Relaxed structures from a DFT study of interstitial Zn in SiC (P63mc)

They can include metastable forms and reference structures, such as a clean host or a free molecule. Learned potentials proposed many of the starting structures, and made any amorphous part.

A periodic cell (C92Si92Zn), relaxed in r2SCAN:
185
Lattice="1.5389 7.9964 10.0772 10.7724 7.9964 0 -9.2335 10.6619 0" pbc="T T T"
Si 0.034 0.065 0.04
Si -1.539 2.685 0
Si 1.541 2.711 -0.001
Si -0.007 5.345 0.002
Si 3.082 5.346 0.002
Si 6.162 5.342 0
Si -4.614 7.993 0.007
Si -1.551 7.991 0.003
Si 1.536 7.997 0.002
Si 4.623 7.998 0.003
Si 7.713 7.994 0.004
Si -0.025 10.631 0.006
Si 6.179 10.63 0.007
Si -6.192 10.727 0.044
Si -3.093 10.67 0.003
Si -4.609 13.348 0
Si 0.001 15.984 0.005
Si 3.075 16.934 0.515
C 1.537 2.688 1.893
C -0.006 5.346 1.891
C 3.081 5.346 1.89
C -4.625 8.014 1.894
C -1.547 8.001 1.891
C 1.538 8.002 1.89
C 4.617 8.003 1.891
C 7.693 8.005 1.891
C -6.114 10.723 1.95
C -3.071 10.668 1.887
C -0.003 10.662 1.892
C 3.078 10.668 1.886
C 6.16 10.664 1.894
C 9.22 10.692 1.886
C -1.529 13.338 1.881
C 1.544 13.333 1.876
C 4.613 13.336 1.876
C 7.683 13.343 1.886
C -4.602 13.357 1.887
C -3.068 16.008 1.888
C 0.011 16.007 1.891
C 1.497 18.717 1.946
C 3.078 16.024 2.07
Si -1.551 4.463 2.516
Si 1.537 4.462 2.515
Si -3.085 7.119 2.524
Si -0.004 7.12 2.519
Si 3.078 7.118 2.52
Si 6.157 7.12 2.518
Si -4.607 9.799 2.539
Si -1.538 9.778 2.521
Si 1.54 9.78 2.514
Si 4.617 9.782 2.515
Si 7.696 9.782 2.524
Si 10.749 9.814 2.531
Si -3.067 12.446 2.504
Si 0.006 12.443 2.513
Si 3.079 12.449 2.513
Si 6.15 12.445 2.516
Si -6.137 12.482 2.531
Si -4.607 15.125 2.513
Si -1.531 15.113 2.516
Si 1.534 15.105 2.538
Si 4.623 15.107 2.539
Si -0.009 17.792 2.537
Si 3.078 17.88 2.617
C 1.535 4.449 4.411
C 0 7.113 4.412
C 3.078 7.11 4.419
C -4.615 9.78 4.432
C -1.534 9.774 4.415
C 1.543 9.783 4.407
C 4.615 9.785 4.408
C 7.692 9.78 4.419
C -3.06 12.433 4.391
C 0.005 12.443 4.409
C 6.154 12.447 4.413
C 9.227 12.449 4.411
C -6.154 12.457 4.418
C 3.079 12.453 4.41
C -4.61 15.109 4.409
C -1.537 15.107 4.409
C 1.532 15.109 4.431
C 4.624 15.111 4.431
C 7.695 15.113 4.419
C -3.079 17.778 4.413
C -0.007 17.773 4.429
C 1.52 20.448 4.412
C 3.076 17.809 4.486
Si -0.006 5.335 5.027
Si -1.536 8.001 5.04
Si 1.537 8.01 5.026
Si 4.617 8.012 5.026
Si -3.069 10.661 5.037
Si 0.004 10.667 5.035
Si 3.078 10.678 5.03
Si 6.153 10.671 5.038
Si 9.224 10.673 5.042
Si -4.59 13.319 4.998
Si -1.533 13.329 5.031
Si 1.539 13.334 5.043
Si 4.618 13.337 5.044
Si 7.69 13.336 5.039
Si -6.154 15.985 5.025
Si -3.071 15.998 5.025
Si -0.004 15.996 5.047
Si 3.077 16.005 5.048
Si -1.543 18.666 5.046
Si 3.057 21.319 5.005
Si 6.159 15.999 5.051
Si 1.522 18.674 5.061
Si 4.625 18.679 5.064
C 1.54 8.025 6.913
C -3.057 10.645 6.924
C 0.005 10.671 6.923
C 3.08 10.686 6.913
C 6.155 10.675 6.927
C -4.557 13.273 6.864
C -1.537 13.326 6.921
C 1.54 13.335 6.93
C 4.617 13.336 6.931
C 7.694 13.335 6.927
C 10.766 13.325 6.915
C -6.153 15.974 6.918
C -3.069 15.994 6.913
C -0.008 15.99 6.933
C 3.075 15.996 6.937
C 6.161 15.996 6.937
C 9.246 15.99 6.929
C 1.514 18.647 6.94
C -4.617 18.69 6.913
C -1.55 18.665 6.934
C 4.624 18.66 6.947
C -0.008 21.327 6.93
C 3.023 21.268 6.869
Si 4.619 21.947 7.436
Si 1.493 6.265 7.505
Si 3.077 8.921 7.55
Si -3.073 14.213 7.549
Si -4.565 16.932 7.503
Si 0 8.903 7.568
Si -1.534 11.551 7.559
Si 1.54 11.562 7.559
Si 4.618 11.564 7.561
Si 7.693 11.561 7.561
Si -0.003 14.216 7.56
Si 3.078 14.221 7.565
Si 6.156 14.221 7.562
Si 9.232 14.217 7.56
Si -1.536 16.886 7.563
Si 1.528 16.872 7.566
Si 4.617 16.878 7.566
Si 7.708 16.871 7.563
Si -0.011 19.548 7.569
Si 3.054 19.507 7.568
Si 6.185 19.509 7.567
Si -3.077 19.569 7.571
Si 1.535 22.206 7.551
Zn 4.634 23.615 8.96
C 4.618 21.783 9.285
C 3.078 8.967 9.425
C -3.094 14.213 9.444
C -4.558 16.935 9.43
C 1.555 22.203 9.444
C 3.024 24.926 9.43
C -1.54 11.554 9.452
C 1.535 11.574 9.454
C 4.626 11.575 9.456
C -0.012 14.216 9.454
C 3.076 14.221 9.458
C 6.161 14.223 9.455
C 9.245 14.213 9.453
C -1.545 16.884 9.455
C 1.523 16.86 9.458
C 4.618 16.871 9.456
C 7.713 16.86 9.455
C 10.776 16.905 9.46
C -0.01 19.545 9.459
C 3.037 19.477 9.457
C 6.199 19.477 9.457
C -3.083 19.574 9.462
C -1.529 22.226 9.453
Si -1.548 13.328 10.075
Si 4.618 18.644 10.074
Si 0.004 21.325 10.073
Si 3.065 21.25 10.061
Si 6.17 21.25 10.061

A periodic cell (C92Si92Zn, charge +1, atomic moments summing to 0.4 μB), relaxed in r2SCAN:
185
Lattice="1.5389 7.9964 10.0772 10.7724 7.9964 0 -9.2335 10.6619 0" pbc="T T T"
Si -1.544 7.994 0.004
Si 1.537 7.989 0.008
Si 4.618 7.994 0.002
Si -3.083 10.662 0.002
Si -0.003 10.658 0.004
Si 3.078 10.658 0.002
Si 6.155 10.661 -0.001
Si -1.54 13.331 0.004
Si 1.538 13.326 0
Si 4.621 13.325 0.003
Si -0.002 15.996 -0.001
C 1.539 2.702 1.849
C 1.507 18.639 1.849
C -0.008 5.336 1.888
C 3.085 5.336 1.889
C -4.618 7.988 1.889
C -1.544 7.997 1.889
C 1.537 7.993 1.891
C 4.616 7.997 1.888
C 7.687 8 1.887
C -6.125 10.644 1.852
C -3.073 10.663 1.89
C 0 10.658 1.888
C 3.076 10.658 1.886
C 6.15 10.663 1.886
C 9.187 10.689 1.854
C -1.533 13.327 1.889
C 1.537 13.318 1.885
C 4.617 13.318 1.887
C 7.689 13.33 1.886
C -4.569 13.356 1.856
C 3.076 15.936 1.857
C -3.07 15.999 1.887
C -0.001 15.985 1.888
Si 10.698 9.814 2.414
Si -6.081 12.482 2.414
Si 3.077 17.683 2.413
Si -1.549 4.459 2.514
Si 1.538 4.461 2.499
Si -3.079 7.105 2.518
Si -0.005 7.112 2.519
Si 3.079 7.112 2.518
Si 6.153 7.112 2.517
Si -4.603 9.763 2.502
Si -1.535 9.773 2.518
Si 1.539 9.771 2.517
Si 4.614 9.773 2.516
Si 7.676 9.772 2.513
Si -3.058 12.437 2.517
Si 0.001 12.434 2.516
Si 3.077 12.432 2.515
Si 6.154 12.436 2.516
Si -4.605 15.123 2.514
Si -1.538 15.102 2.518
Si 1.528 15.085 2.515
Si 4.625 15.085 2.516
Si -0.017 17.761 2.501
Zn 3.08 19.544 3.717
C 1.538 4.478 4.407
C -0.007 7.113 4.412
C 3.078 7.113 4.411
C -4.585 9.751 4.409
C -1.533 9.772 4.411
C 1.539 9.771 4.409
C 4.616 9.774 4.409
C 7.69 9.774 4.409
C -3.072 12.437 4.412
C 0.001 12.435 4.41
C 3.076 12.434 4.409
C 6.154 12.437 4.41
C 9.228 12.439 4.411
C -6.106 12.463 4.443
C -4.611 15.106 4.411
C -1.541 15.098 4.412
C 1.538 15.096 4.411
C 4.616 15.096 4.412
C 7.695 15.098 4.412
C -0.032 17.749 4.408
C 3.078 17.712 4.444
C -3.084 17.77 4.412
C 1.491 20.458 4.442
Si -0.015 5.348 5.037
Si -1.543 7.998 5.035
Si 1.536 7.998 5.032
Si 4.613 8.001 5.034
Si -3.057 10.661 5.038
Si 0.004 10.659 5.032
Si 3.076 10.658 5.033
Si 6.148 10.663 5.034
Si -1.532 13.325 5.037
Si 1.538 13.317 5.037
Si 4.614 13.317 5.037
Si 7.688 13.327 5.038
Si -6.143 16.009 5.034
Si -3.072 15.997 5.037
Si -0.008 15.971 5.041
Si 6.162 15.97 5.041
Si -1.56 18.66 5.038
Si 9.196 10.68 5.055
Si -4.577 13.347 5.055
Si 3.077 15.946 5.058
Si 1.432 18.595 5.133
Si 4.724 18.594 5.134
Si 3.077 21.445 5.13
C 1.535 7.994 6.92
C -3.076 10.662 6.924
C -0.002 10.661 6.917
C 3.076 10.66 6.92
C 6.156 10.663 6.92
C -4.608 13.33 6.935
C -1.537 13.327 6.924
C 1.538 13.324 6.923
C 4.615 13.325 6.923
C 7.692 13.329 6.924
C 10.766 13.328 6.923
C -6.152 15.992 6.92
C -3.073 15.994 6.924
C 0 15.989 6.928
C 3.076 15.983 6.939
C 6.154 15.988 6.928
C 9.228 15.994 6.921
C -4.617 18.659 6.921
C -1.54 18.66 6.924
C -0.005 21.327 6.936
C 1.528 18.651 6.97
C 4.627 18.65 6.97
C 3.077 21.334 6.967
Si -0.006 8.885 7.546
Si 3.075 8.884 7.548
Si 1.535 11.548 7.548
Si 4.616 11.549 7.549
Si -7.696 16.879 7.547
Si -4.612 16.882 7.549
Si -1.537 11.552 7.553
Si 7.688 11.557 7.559
Si -3.067 14.222 7.564
Si 0.001 14.21 7.56
Si 3.076 14.202 7.566
Si 6.153 14.211 7.56
Si 9.228 14.221 7.557
Si -1.538 16.883 7.559
Si 1.535 16.86 7.581
Si 4.618 16.859 7.58
Si 7.693 16.88 7.558
Si 3.077 19.545 7.575
Si -3.08 19.55 7.551
Si -0.019 19.554 7.579
Si 6.175 19.552 7.578
Si 1.523 22.225 7.577
Si 4.633 22.22 7.571
C 3.075 8.884 9.442
C -1.549 11.555 9.441
C 1.529 11.552 9.438
C 4.623 11.552 9.439
C -4.618 16.875 9.44
C 10.764 16.886 9.436
C -3.074 19.554 9.441
C -1.533 22.219 9.446
C 4.62 22.204 9.45
C 3.078 24.869 9.437
C -3.077 14.218 9.454
C -0.002 14.216 9.452
C 3.076 14.21 9.457
C 6.155 14.215 9.453
C 9.233 14.219 9.45
C -1.54 16.884 9.453
C 1.537 16.875 9.463
C 4.614 16.875 9.462
C 7.691 16.882 9.45
C -0.004 19.55 9.462
C 3.075 19.544 9.456
C 6.157 19.547 9.459
C 1.537 22.214 9.459
Si 1.525 7.99 10.043
Si -0.015 10.669 10.042
Si 3.076 10.675 10.043
Si -4.608 18.653 10.046
Si -3.066 21.334 10.046
Si 4.617 23.977 10.047
Si -1.541 13.328 10.075
Si 1.536 13.324 10.075
Si 4.618 13.325 10.076
Si 7.697 13.332 10.076
Si -3.079 15.994 10.075
Si 9.232 15.995 10.073

A periodic cell (C48Si48Zn), relaxed in r2SCAN:
97
Lattice="0 0 10.0772 9.2335 5.3309 0 0 10.6619 0" pbc="T T T"
Si 4.56 2.648 0.002
Si 6.105 10.64 0.004
Si 6.894 12.885 0.204
Zn 8.805 13.891 0.701
C 9.216 5.321 1.836
C 1.51 8.002 1.833
C 1.506 2.667 1.856
C 4.526 2.683 1.896
C 3.051 5.331 1.855
C 6.129 5.327 1.867
C 4.594 7.98 1.856
C 7.675 7.986 1.855
C 6.119 10.588 1.897
C 3.061 10.661 1.856
C 9.209 10.653 1.87
C 7.651 13.312 2.079
Si 6.06 12.393 2.438
Si 3.027 1.779 2.508
Si 1.521 4.433 2.497
Si 4.576 4.44 2.506
Si 3.065 7.093 2.478
Si 6.133 7.109 2.496
Si 9.208 7.116 2.481
Si 4.586 9.743 2.507
Si 1.536 9.785 2.5
Si 7.662 9.751 2.507
Si 7.635 4.488 2.579
Si 9.23 12.369 2.596
C 3.05 1.77 4.394
C 1.528 4.443 4.387
C 4.603 4.444 4.396
C 7.676 4.458 4.431
C 3.067 7.104 4.368
C 6.144 7.11 4.386
C 9.217 7.114 4.371
C 1.517 9.768 4.381
C 4.589 9.766 4.394
C 7.682 9.775 4.397
C 6.118 12.427 4.38
C 9.229 12.427 4.44
Si 1.524 2.668 5.01
Si 4.598 2.659 5.014
Si 3.067 5.331 5.013
Si 6.131 5.343 5.032
Si 9.225 5.35 5.01
Si 1.545 7.992 5.012
Si 4.606 7.994 5.009
Si 7.683 8 5.013
Si 9.224 10.645 5.035
Si 3.057 10.659 5.011
Si 6.133 10.663 5.014
Si 7.66 13.319 5.024
C 1.531 2.681 6.891
C 4.604 2.669 6.899
C 3.076 5.336 6.897
C 6.146 5.338 6.906
C 9.23 5.361 6.871
C 1.558 7.99 6.873
C 4.621 7.995 6.89
C 7.691 8.003 6.898
C 3.062 10.662 6.888
C 6.144 10.664 6.9
C 9.225 10.661 6.908
C 7.691 13.334 6.918
Si 1.542 0.91 7.519
Si 3.07 3.563 7.535
Si 6.146 3.56 7.532
Si 1.537 6.221 7.517
Si 4.614 6.225 7.535
Si 7.691 6.227 7.519
Si 0.029 8.911 7.48
Si 3.094 8.89 7.513
Si 6.155 8.888 7.534
Si 9.229 8.891 7.538
Si 4.599 11.551 7.522
Si 7.687 11.553 7.534
C 0.374 9.105 9.238
C 1.592 0.988 9.413
C 0 3.571 9.433
C 3.06 3.585 9.425
C 6.062 3.6 9.4
C 1.551 6.231 9.412
C 4.625 6.224 9.431
C 7.707 6.233 9.415
C 3.199 8.898 9.406
C 6.169 8.873 9.424
C 4.578 11.539 9.396
C 7.678 11.469 9.404
Si 1.704 8.011 9.945
Si 0.075 0.119 9.962
Si 1.543 2.72 10.048
Si 3.088 5.335 10.045
Si 6.164 5.332 10.049
Si 4.668 7.986 10.048
Si 7.695 8.014 10.045
Si 3.078 10.672 10.037
Si 9.228 10.681 10.049

A periodic cell (C48Si48Zn), relaxed in r2SCAN:
97
Lattice="0 0 10.0772 9.2335 5.3309 0 0 10.6619 0" pbc="T T T"
Si 1.539 2.734 0.011
Si 7.673 8.07 0.007
Si 9.216 6.227 0.205
Zn 0.035 9.418 0.735
C 1.52 8.037 1.842
C 7.7 13.368 1.843
C 1.585 2.744 1.902
C 4.615 2.703 1.863
C 3.079 5.371 1.865
C 6.147 5.371 1.878
C 4.602 8.035 1.862
C 7.635 8.077 1.899
C 3.07 10.701 1.879
C 6.138 10.703 1.864
C 9.225 10.688 1.866
C 9.23 5.39 2.109
Si 9.224 7.223 2.444
Si 3.081 1.826 2.516
Si 1.547 4.492 2.514
Si 4.603 4.474 2.504
Si 3.079 7.139 2.482
Si 6.133 7.156 2.514
Si 4.614 9.806 2.503
Si 7.667 9.826 2.515
Si 9.225 12.444 2.51
Si 6.137 12.472 2.483
Si 7.621 4.489 2.601
Si 1.598 9.823 2.61
C 3.068 1.798 4.405
C 1.53 4.481 4.401
C 4.606 4.464 4.393
C 7.666 4.46 4.45
C 3.073 7.13 4.373
C 6.144 7.13 4.403
C 9.222 7.157 4.398
C 4.607 9.795 4.393
C 7.685 9.812 4.401
C 6.141 12.462 4.374
C 9.224 12.47 4.389
C 1.547 9.793 4.456
Si 1.524 2.698 5.022
Si 4.606 2.687 5.018
Si 3.072 5.355 5.015
Si 6.13 5.36 5.042
Si 9.222 5.378 5.035
Si 1.544 8.004 5.019
Si 4.609 8.018 5.018
Si 7.689 8.029 5.022
Si 3.087 10.691 5.045
Si 6.144 10.686 5.014
Si 9.225 10.691 5.02
Si 7.673 13.335 5.019
C 1.531 2.687 6.909
C 4.61 2.679 6.903
C 3.08 5.343 6.897
C 9.223 5.342 6.928
C 6.142 5.35 6.915
C 1.549 7.994 6.882
C 4.605 8.01 6.903
C 7.68 8.02 6.909
C 3.072 10.684 6.917
C 6.136 10.676 6.896
C 9.224 10.684 6.896
C 7.667 13.325 6.881
Si 1.532 0.909 7.542
Si 3.075 3.568 7.539
Si 6.147 3.568 7.525
Si 1.54 6.215 7.521
Si 4.609 6.235 7.543
Si 7.681 6.241 7.538
Si 3.071 8.9 7.524
Si 6.14 8.903 7.538
Si 9.223 8.911 7.531
Si 7.678 11.549 7.525
Si 4.608 11.567 7.544
Si 9.224 14.194 7.49
C 9.226 13.804 9.254
C 1.603 0.959 9.412
C 3.099 3.564 9.43
C 6.151 3.554 9.42
C 1.583 6.122 9.413
C 4.62 6.224 9.439
C 7.609 6.296 9.405
C 3.066 8.883 9.418
C 6.109 8.903 9.428
C 9.223 8.928 9.412
C 7.637 11.462 9.418
C 4.6 11.558 9.439
Si 1.602 7.867 9.952
Si 9.224 10.666 10.048
Si 7.619 13.21 9.966
Si 4.605 2.669 10.053
Si 3.109 5.306 10.057
Si 6.16 5.338 10.058
Si 4.608 7.999 10.053
Si 6.108 10.643 10.057
Si 3.058 10.668 10.058

A periodic cell (C48Si48Zn, charge +1, atomic moments summing to 0.4 μB), relaxed in r2SCAN:
97
Lattice="0 0 10.0772 9.2335 5.3309 0 0 10.6619 0" pbc="T T T"
Si 1.506 2.645 0.022
Si 1.534 8.012 0.012
Si 4.616 8.038 0.026
Si 7.7 8.013 0.011
Si 0.016 10.659 0.01
Si 3.068 10.652 0.009
Si 6.166 10.652 0.011
Si 9.22 10.659 0.009
Si 7.728 13.306 0.025
Si 2.975 5.394 0.102
Si 6.26 5.393 0.103
Si 4.619 13.206 0.102
C -0.001 -0.001 1.894
C 1.531 2.662 1.899
C 3.067 5.338 1.938
C 6.165 5.337 1.94
C 1.537 7.999 1.896
C 4.617 8.005 1.902
C 7.694 7.999 1.895
C 3.075 10.66 1.894
C 6.157 10.66 1.894
C 9.232 10.66 1.894
C 4.616 13.314 1.938
C 7.7 13.325 1.902
Si 1.518 4.432 2.542
Si 4.614 4.441 2.544
Si 0.005 7.103 2.532
Si 3.074 7.131 2.542
Si 6.156 7.131 2.543
Si 9.225 7.103 2.53
Si 1.536 9.774 2.533
Si 4.615 9.784 2.532
Si 7.694 9.774 2.533
Si 3.057 12.426 2.54
Si 6.172 12.425 2.541
Si 7.712 15.095 2.545
C 3.065 1.777 4.419
C 1.534 4.434 4.421
C 4.612 4.44 4.426
C 0.015 7.099 4.418
C 3.081 7.121 4.42
C 6.151 7.121 4.423
C 9.216 7.099 4.416
C 1.539 9.773 4.423
C 4.616 9.791 4.419
C 7.693 9.775 4.424
C 6.168 12.438 4.42
C 7.699 15.096 4.425
Si 1.517 2.654 5.02
Si 0.003 5.327 5.049
Si 3.065 5.343 5.028
Si 6.163 5.338 5.027
Si 4.614 8.019 5.024
Si 7.691 8 5.048
Si 0.001 10.657 5.047
Si 3.075 10.667 5.048
Si 6.158 10.667 5.049
Si 4.618 13.309 5.027
Si 7.714 13.315 5.024
Si 1.543 7.997 5.051
C 1.485 2.634 6.903
C 0.001 5.32 6.935
C 3.051 5.345 6.908
C 6.179 5.346 6.903
C 1.542 8.001 6.939
C 7.684 7.997 6.936
C 4.61 8.064 6.908
C 3.069 10.668 6.934
C 6.16 10.664 6.936
C 4.615 13.299 6.907
C 7.747 13.289 6.908
C 9.228 15.984 6.935
Si 2.994 3.506 7.469
Si 1.526 6.224 7.548
Si 4.619 6.316 7.46
Si 4.615 11.537 7.547
Si 6.238 14.17 7.462
Si 7.701 6.223 7.553
Si 0.015 8.885 7.566
Si 3.062 8.906 7.564
Si 6.165 8.9 7.566
Si 9.215 8.885 7.562
Si 1.529 11.532 7.56
Si 7.705 11.527 7.562
Zn 4.618 4.445 8.755
C 3.036 3.528 9.493
C 0.002 3.557 9.457
C 1.511 6.239 9.456
C 7.727 6.238 9.459
C 4.62 6.275 9.489
C 0 8.888 9.46
C 3.075 8.884 9.459
C 6.16 8.884 9.46
C 1.542 11.549 9.455
C 4.619 11.515 9.454
C 7.693 11.548 9.457
C 6.202 14.191 9.491

A periodic cell (C48Si48Zn, charge +2), relaxed in HSE06:
97
Lattice="0 0 10.0772 9.2335 5.3309 0 0 10.6619 0" pbc="T T T"
Si 4.626 2.672 0.004
Si 6.134 5.327 0.009
Si 3.084 5.351 0.009
Si 1.538 7.983 0.003
Si 4.629 7.981 0.009
Si 7.682 8.003 0.003
Si 6.175 10.658 0.009
Si 9.225 10.682 0.009
Si 7.679 13.312 0.009
Zn 1.537 0.888 1.269
C 1.538 2.72 1.916
C 4.65 2.686 1.895
C 3.08 5.329 1.897
C 6.152 5.336 1.897
C 9.183 5.302 1.916
C 1.537 7.956 1.894
C 4.611 7.992 1.896
C 7.659 8.016 1.894
C 3.123 10.635 1.916
C 6.155 10.666 1.896
C 9.226 10.66 1.896
C 7.696 13.323 1.896
Si 7.654 4.42 2.543
Si 1.536 4.483 2.543
Si 4.62 4.459 2.536
Si 3.086 7.094 2.536
Si 6.135 7.104 2.536
Si 4.65 9.752 2.543
Si 7.685 9.789 2.536
Si 6.17 12.435 2.536
Si 9.219 12.424 2.536
Si 3.195 1.845 2.631
Si 9.111 7.174 2.63
Si 1.534 9.636 2.63
C 1.537 4.449 4.425
C 4.613 4.443 4.425
C 7.685 4.438 4.425
C 3.076 7.108 4.424
C 6.152 7.106 4.425
C 4.621 9.77 4.424
C 7.693 9.774 4.424
C 6.154 12.438 4.425
C 9.23 12.438 4.424
C 3.085 1.782 4.467
C 9.222 7.112 4.467
C 1.536 9.762 4.467
Si 4.616 7.992 5.05
Si 6.159 10.662 5.05
Si 9.229 10.665 5.05
Si 7.692 13.323 5.05
Si 1.537 2.684 5.058
Si 4.637 2.678 5.067
Si 3.079 5.335 5.05
Si 6.149 5.332 5.05
Si 9.215 5.321 5.058
Si 1.537 7.972 5.067
Si 7.671 8.008 5.067
Si 3.093 10.652 5.058
C 1.538 2.672 6.94
C 4.624 2.67 6.941
C 3.077 5.335 6.933
C 6.149 5.33 6.933
C 9.225 5.327 6.94
C 1.537 7.987 6.941
C 4.618 7.994 6.932
C 7.684 8 6.94
C 3.084 10.659 6.94
C 6.159 10.66 6.932
C 9.231 10.665 6.933
C 7.69 13.324 6.933
Si 1.538 0.888 7.518
Si 3.091 3.566 7.546
Si 7.677 6.224 7.547
Si 3.08 8.868 7.546
Si 9.22 8.895 7.546
Si 4.634 11.556 7.546
Si 9.229 14.199 7.546
Si 6.162 3.558 7.567
Si 1.538 6.213 7.566
Si 4.615 6.22 7.563
Si 6.149 8.888 7.566
Si 7.694 11.55 7.563
C 1.538 0.888 9.401
C 3.105 3.58 9.443
C 7.658 6.231 9.443
C 3.086 8.849 9.443
C 9.206 8.911 9.443
C 4.653 11.562 9.443
C 9.225 14.179 9.443
C 6.158 3.556 9.463
C 1.539 6.215 9.462
C 4.617 6.22 9.459
C 6.152 8.887 9.462
C 7.694 11.551 9.459
Si 1.538 2.8 9.979
Si 9.114 5.262 9.979
Si 3.194 10.595 9.978

A periodic cell (C48Si48Zn, charge +1, net moment 1 μB), relaxed in HSE06:
97
Lattice="0 0 10.0772 9.2335 5.3309 0 0 10.6619 0" pbc="T T T"
Si -0.001 5.327 0.009
Si 3.083 5.328 0.009
Si 6.16 5.336 0.009
Si 4.613 7.997 0.009
Si 6.156 10.667 0.01
Si 7.701 13.328 0.009
C 1.539 2.686 1.873
C 3.083 5.322 1.897
C 6.16 5.34 1.897
C 9.215 5.319 1.871
C 1.542 7.922 1.865
C 4.609 7.995 1.897
C 7.631 8.035 1.866
C 3.096 10.65 1.874
C 6.152 10.67 1.898
C 9.229 10.655 1.897
C 7.705 13.325 1.897
C 4.678 13.361 1.864
Si 3.168 1.829 2.425
Si 9.139 7.158 2.422
Si 1.535 9.665 2.423
Si 1.538 4.449 2.51
Si 7.688 4.438 2.511
Si 4.625 4.461 2.525
Si 3.091 7.086 2.525
Si 6.132 7.107 2.526
Si 4.623 9.769 2.51
Si 7.682 9.794 2.525
Si 6.177 12.436 2.525
Si 9.221 12.419 2.526
Zn 1.539 0.888 3.714
C 3.119 1.801 4.449
C 4.613 4.442 4.419
C 7.662 4.423 4.417
C 1.538 4.476 4.417
C 3.079 7.109 4.419
C 6.154 7.104 4.419
C 9.189 7.129 4.448
C 1.535 9.723 4.448
C 4.646 9.755 4.417
C 7.697 9.773 4.419
C 6.154 12.435 4.419
C 9.23 12.439 4.419
Si 3.088 5.342 5.048
Si 6.14 5.334 5.049
Si 4.621 7.982 5.048
Si 6.171 10.664 5.048
Si 9.223 10.672 5.048
Si 7.69 13.312 5.049
Si 4.649 2.683 5.062
Si 1.539 2.785 5.143
Si 9.127 5.269 5.143
Si 1.538 7.958 5.062
Si 7.661 8.014 5.062
Si 3.182 10.601 5.143
C 4.623 2.668 6.94
C 3.08 5.332 6.933
C 6.153 5.331 6.933
C 1.539 7.988 6.94
C 4.616 7.995 6.933
C 7.688 7.999 6.94
C 6.159 10.662 6.933
C 9.232 10.661 6.932
C 7.695 13.324 6.933
C 1.539 2.677 6.98
C 9.223 5.325 6.98
C 3.089 10.656 6.979
Si 3.098 3.567 7.581
Si 1.54 6.21 7.569
Si 4.618 6.22 7.572
Si 7.674 6.229 7.582
Si -0.001 8.862 7.582
Si 3.08 8.863 7.582
Si 6.149 8.888 7.569
Si 9.216 8.896 7.582
Si 1.54 11.55 7.585
Si 7.697 11.55 7.571
Si 4.639 11.559 7.581
Si 6.165 14.22 7.569
C 3.093 3.556 9.461
C 6.176 3.565 9.456
C 1.542 6.2 9.455
C 4.62 6.221 9.463
C 7.691 6.231 9.462
C 0.009 8.876 9.462
C 3.076 8.877 9.461
C 6.141 8.896 9.456
C 9.226 8.886 9.462
C 1.542 11.551 9.468
C 4.627 11.56 9.461
C 7.698 11.551 9.463
Si 1.541 2.68 10.069
Si 9.223 5.325 10.069
Si 1.542 7.971 10.059
Si 7.675 8.011 10.059
Si 3.093 10.655 10.069
Si 4.641 13.34 10.058

A periodic cell (C48Si48Zn), relaxed in HSE06:
97
Lattice="0 0 10.0772 9.2335 5.3309 0 0 10.6619 0" pbc="T T T"
Si 6.153 5.319 0.005
Si 1.554 8.053 0.04
Si 4.588 8.052 0.043
Si 6.177 10.632 0.004
Si 9.229 10.651 0.004
Si 9.201 15.965 0.004
Si 3.069 6.272 0.521
C 1.535 2.672 1.872
C 4.61 2.673 1.871
C 0.001 5.343 1.891
C 6.145 5.343 1.892
C 9.215 5.344 1.887
C 1.495 8.05 1.948
C 7.694 8.007 1.883
C 3.072 10.673 1.887
C 6.165 10.675 1.887
C 7.685 13.336 1.882
C 4.652 8.05 1.952
C 3.075 5.36 2.073
Si 3.071 1.787 2.502
Si 1.526 4.442 2.528
Si 4.618 4.442 2.529
Si 7.687 4.446 2.517
Si 6.159 7.129 2.533
Si 9.22 7.115 2.499
Si 1.515 9.81 2.536
Si 4.628 9.809 2.536
Si 7.691 9.778 2.518
Si 6.156 12.445 2.499
Si 9.216 12.458 2.532
Si 3.072 7.212 2.624
C 3.071 1.785 4.395
C 1.521 4.434 4.422
C 4.623 4.434 4.423
C 6.148 7.107 4.426
C 9.209 7.098 4.386
C 1.533 9.793 4.426
C 4.61 9.794 4.425
C 7.688 9.767 4.411
C 6.167 12.429 4.387
C 9.229 12.438 4.426
C 7.689 15.098 4.41
C 3.072 7.136 4.494
Si 1.508 2.646 4.993
Si 3.073 5.321 5.028
Si 6.158 5.327 5.033
Si 9.22 5.331 5.034
Si 7.689 7.992 5.036
Si 3.072 10.679 5.039
Si 6.158 10.662 5.034
Si 9.221 10.658 5.033
Si 4.635 13.308 4.993
Si 7.689 13.323 5.035
Si 1.524 8.02 5.054
Si 4.621 8.02 5.053
C 1.476 2.601 6.857
C 3.073 5.297 6.924
C 6.16 5.324 6.919
C 1.524 8.018 6.933
C 4.619 8.019 6.932
C 7.691 7.986 6.926
C 6.167 10.642 6.92
C 3.072 10.668 6.921
C 9.22 10.655 6.92
C 4.667 13.263 6.858
C 7.686 13.317 6.925
C 9.212 15.973 6.92
Si 3.071 3.282 7.425
Si 1.488 6.254 7.511
Si 4.662 6.257 7.509
Si 7.696 6.212 7.563
Si 3.073 8.904 7.56
Si 6.167 8.882 7.574
Si 9.228 8.874 7.551
Si 1.51 11.51 7.562
Si 4.636 11.511 7.561
Si 7.685 11.543 7.562
Si 6.15 14.204 7.551
Si 9.211 14.213 7.574
Zn 3.092 4.943 8.968
C 3.072 3.11 9.274
C 0.008 3.544 9.444
C 1.488 6.259 9.436
C 4.664 6.259 9.44
C 3.072 8.937 9.431
C 6.138 14.203 9.445
C 7.684 6.211 9.454
C 6.168 8.875 9.461
C 1.486 11.487 9.454
C 4.661 11.486 9.453
C 7.7 11.54 9.453
C 9.207 14.21 9.46
Si 1.516 2.593 10.055
Si 7.69 7.985 10.075
Si 3.072 10.676 10.069
Si 4.628 13.252 10.055
Si 7.686 13.317 10.075
